Relaxed structures from a DFT study of these cases:
- the reaction Fe* + CO(g) → Fe(CO)* at a top Fe atom (originally bonded to 5 Cl) on FeCl2(10-14)
- the reaction Fe(CO)* + 2 Cl* → Fe vacancy + FeCl2(CO)(g) at a top Fe atom (originally bonded to 5 Cl) on FeCl2(10-14)
- the reaction Fe* + 2 Cl* → Fe vacancy + FeCl2(g) at a top Fe atom (originally bonded to 5 Cl) on FeCl2(10-14)
- the reaction Fe* + 2 Cl* + CO(g) → Fe vacancy + FeCl2(CO)(g) at a top Fe atom (originally bonded to 5 Cl) on FeCl2(10-14)
- the etch reaction FeCl2(s) + CO(g) → FeCl2(CO)(g) of bulk FeCl2 (C2/m)
- a top Fe atom (originally bonded to 5 Cl) carrying 1 CO on FeCl2(10-14)

They can include metastable forms and reference structures, such as a clean host or a free molecule. Learned potentials proposed many of the starting structures, and made any amorphous part.

A slab (1 C, 48 Cl, 24 Fe and 1 O atoms, net moment 96 μB), relaxed in r2SCAN+rVV10 with the first 18 atoms held:
74
Lattice="12.7054 0 0 4.7494 11.7843 0 0 0 27.5" pbc="T T F"
Cl 12.694 0.236 6
Cl 2.897 2.197 6.006
Cl 5.807 4.163 6.002
Cl 8.714 6.128 6.001
Cl 11.624 8.093 6
Cl 14.535 10.052 6.007
Cl 7.803 0.85 6.391
Cl 10.709 2.814 6.392
Cl 13.62 4.779 6.391
Cl 3.822 6.742 6.392
Cl 6.731 8.708 6.392
Cl 9.64 10.672 6.392
Fe 10.369 0.434 6.54
Fe 13.275 2.403 6.539
Fe 3.48 4.364 6.538
Fe 6.388 6.33 6.539
Fe 9.296 8.295 6.538
Fe 12.207 10.258 6.539
Cl 10.176 0.483 8.924
Fe 7.79 0.958 8.863
Cl 5.409 1.409 8.889
Cl 13.078 2.445 8.923
Fe 10.695 2.923 8.865
Cl 8.314 3.374 8.894
Cl 3.283 4.424 8.919
Fe 13.602 4.887 8.861
Cl 11.22 5.339 8.894
Cl 6.184 6.386 8.921
Fe 3.802 6.867 8.861
Cl 14.126 7.308 8.893
Cl 9.097 8.344 8.92
Fe 6.712 8.822 8.876
Cl 4.336 9.288 8.908
Cl 12.009 10.305 8.92
Fe 9.623 10.78 8.863
Cl 7.235 11.232 8.92
Cl 2.907 1.863 11.307
Cl 5.801 3.827 11.332
Cl 8.703 5.787 11.337
Cl 11.605 7.75 11.341
Cl 14.518 9.715 11.336
Cl 7.785 1.022 11.361
Fe 5.348 1.433 11.386
Cl 10.69 2.986 11.36
Fe 8.255 3.398 11.391
Cl 13.6 4.951 11.353
Fe 11.162 5.358 11.39
Cl 3.801 6.93 11.36
Fe 14.062 7.327 11.39
Cl 6.714 8.871 11.377
Fe 4.281 9.305 11.401
Cl 9.629 10.84 11.359
Fe 7.186 11.262 11.422
Cl 4.746 11.673 11.518
Fe 2.908 2.08 13.681
Fe 5.821 4.021 13.713
Fe 8.722 5.982 13.717
Fe 11.622 7.933 13.723
Fe 14.527 9.87 13.712
Cl 5.253 1.509 13.86
Cl 8.159 3.458 13.869
Cl 11.058 5.414 13.869
Cl 13.959 7.356 13.863
Cl 4.143 9.277 13.902
Cl 7.176 11.324 13.886
Fe 0.012 0.006 14.057
Cl 13.376 2.379 14.09
Cl 10.407 0.353 14.172
Cl 3.592 4.303 14.25
Cl 6.497 6.255 14.262
Cl 9.397 8.214 14.262
Cl 12.312 10.153 14.293
C 4.883 11.665 16.097
O 4.886 11.645 17.225

A slab (1 C, 48 Cl, 24 Fe and 1 O atoms, net moment 92 μB), relaxed in r2SCAN+rVV10 with the first 18 atoms held:
74
Lattice="12.7054 0 0 4.7494 11.7843 0 0 0 27.5" pbc="T T F"
Cl 12.694 0.236 6
Cl 2.897 2.197 6.006
Cl 5.807 4.163 6.002
Cl 8.714 6.128 6.001
Cl 11.624 8.093 6
Cl 14.535 10.052 6.007
Cl 7.803 0.85 6.391
Cl 10.709 2.814 6.392
Cl 13.62 4.779 6.391
Cl 3.822 6.742 6.392
Cl 6.731 8.708 6.392
Cl 9.64 10.672 6.392
Fe 10.369 0.434 6.54
Fe 13.275 2.403 6.539
Fe 3.48 4.364 6.538
Fe 6.388 6.33 6.539
Fe 9.296 8.295 6.538
Fe 12.207 10.258 6.539
Cl 10.179 0.485 8.925
Fe 7.79 0.958 8.864
Cl 5.408 1.403 8.884
Cl 13.077 2.445 8.924
Fe 10.692 2.925 8.866
Cl 8.311 3.374 8.895
Cl 3.283 4.426 8.921
Fe 13.601 4.886 8.865
Cl 11.223 5.34 8.897
Cl 6.179 6.382 8.92
Fe 3.801 6.87 8.866
Cl 14.129 7.304 8.898
Cl 9.101 8.339 8.917
Fe 6.715 8.815 8.87
Cl 4.337 9.297 8.902
Cl 12.014 10.302 8.918
Fe 9.629 10.774 8.857
Cl 7.231 11.229 8.913
Cl 2.906 1.858 11.287
Cl 5.794 3.819 11.337
Cl 8.7 5.786 11.34
Cl 11.607 7.75 11.34
Cl 14.528 9.713 11.314
Cl 9.636 10.83 11.349
Cl 7.782 1.02 11.357
Fe 5.343 1.426 11.383
Cl 10.688 2.99 11.359
Fe 8.253 3.398 11.397
Cl 13.602 4.956 11.366
Fe 11.16 5.36 11.397
Cl 3.806 6.939 11.377
Fe 14.065 7.333 11.398
Cl 6.716 8.854 11.358
Fe 4.294 9.306 11.38
Fe 7.201 11.246 11.398
Cl 4.747 11.685 11.597
Fe 2.888 2.027 13.658
Fe 5.792 3.993 13.72
Fe 8.71 5.965 13.724
Fe 11.617 7.95 13.723
Fe 14.497 9.96 13.681
Cl 7.128 11.278 13.835
Cl 5.237 1.478 13.857
Cl 8.144 3.445 13.87
Cl 11.058 5.418 13.873
Cl 13.966 7.414 13.871
Cl 4.176 9.377 13.894
Cl 13.327 2.224 14.041
Fe 4.801 11.71 14
Cl 10.469 0.377 14.08
Cl 3.55 4.248 14.245
Cl 9.385 8.205 14.249
Cl 12.276 10.193 14.246
Cl 6.475 6.229 14.253
C 4.859 11.672 15.747
O 4.893 11.652 16.886

A slab (1 C, 48 Cl, 24 Fe and 1 O atoms, net moment 96 μB), relaxed in r2SCAN+rVV10 with the first 18 atoms held:
74
Lattice="12.7054 0 0 4.7494 11.7843 0 0 0 27.5" pbc="T T F"
Cl 12.694 0.236 6
Cl 2.897 2.197 6.006
Cl 5.807 4.163 6.002
Cl 8.714 6.128 6.001
Cl 11.624 8.093 6
Cl 14.535 10.052 6.007
Cl 7.803 0.85 6.391
Cl 10.709 2.814 6.392
Cl 13.62 4.779 6.391
Cl 3.822 6.742 6.392
Cl 6.731 8.708 6.392
Cl 9.64 10.672 6.392
Fe 10.369 0.434 6.54
Fe 13.275 2.403 6.539
Fe 3.48 4.364 6.538
Fe 6.388 6.33 6.539
Fe 9.296 8.295 6.538
Fe 12.207 10.258 6.539
Fe 13.616 4.88 8.845
Cl 10.176 0.483 8.919
Fe 7.788 0.957 8.859
Cl 5.406 1.414 8.911
Cl 13.085 2.442 8.923
Fe 10.704 2.921 8.863
Cl 8.321 3.373 8.889
Cl 3.296 4.409 8.924
Cl 11.221 5.342 8.885
Cl 6.189 6.381 8.921
Fe 3.804 6.856 8.862
Cl 14.131 7.293 8.91
Cl 9.085 8.354 8.92
Fe 6.698 8.831 8.889
Cl 4.341 9.266 8.917
Cl 12.016 10.302 8.918
Fe 9.634 10.788 8.862
Cl 7.23 11.259 8.91
Cl 5.818 3.837 11.331
Cl 13.598 4.938 11.319
Cl 8.719 5.793 11.329
Cl 14.501 9.718 11.297
Cl 9.612 10.833 11.338
Cl 7.804 1.02 11.356
Fe 5.368 1.433 11.423
Cl 10.688 2.974 11.355
Fe 8.255 3.402 11.381
Fe 11.166 5.333 11.361
Cl 3.802 6.974 11.383
Fe 14.079 7.321 11.44
Cl 11.64 7.749 11.377
Cl 6.703 8.834 11.385
Fe 7.114 11.236 11.355
Cl 2.954 1.856 11.536
Fe 4.297 9.382 11.46
Cl 4.745 11.655 11.459
Fe 14.547 9.269 13.567
Fe 5.842 3.992 13.714
Fe 8.709 6.005 13.712
Fe 11.667 7.821 13.747
Cl 7.316 11.156 13.837
Cl 5.376 1.51 13.879
Cl 13.316 2.489 13.893
Cl 8.193 3.471 13.865
Cl 11.04 5.378 13.866
Cl 13.965 7.016 13.941
Fe 2.966 2.014 14.016
Cl 4.044 9.398 13.988
Cl 3.601 4.304 14.221
Cl 6.49 6.25 14.251
Cl 9.452 8.21 14.262
Cl 12.553 9.984 14.369
Fe 1.043 0.565 15.027
C 12.177 0.257 16.09
Cl 2.721 1.539 16.336
O 11.232 0.128 16.703

A molecule (1 C, 2 Cl, 1 Fe and 1 O atoms, net moment 4 μB), relaxed in r2SCAN+rVV10:
5
pbc="F F F"
Fe -0.197 -0.643 -0.139
Cl -2.026 -0.708 -1.231
Cl 1.173 -2.089 0.617
C 0.363 1.19 0.261
O 0.686 2.249 0.493
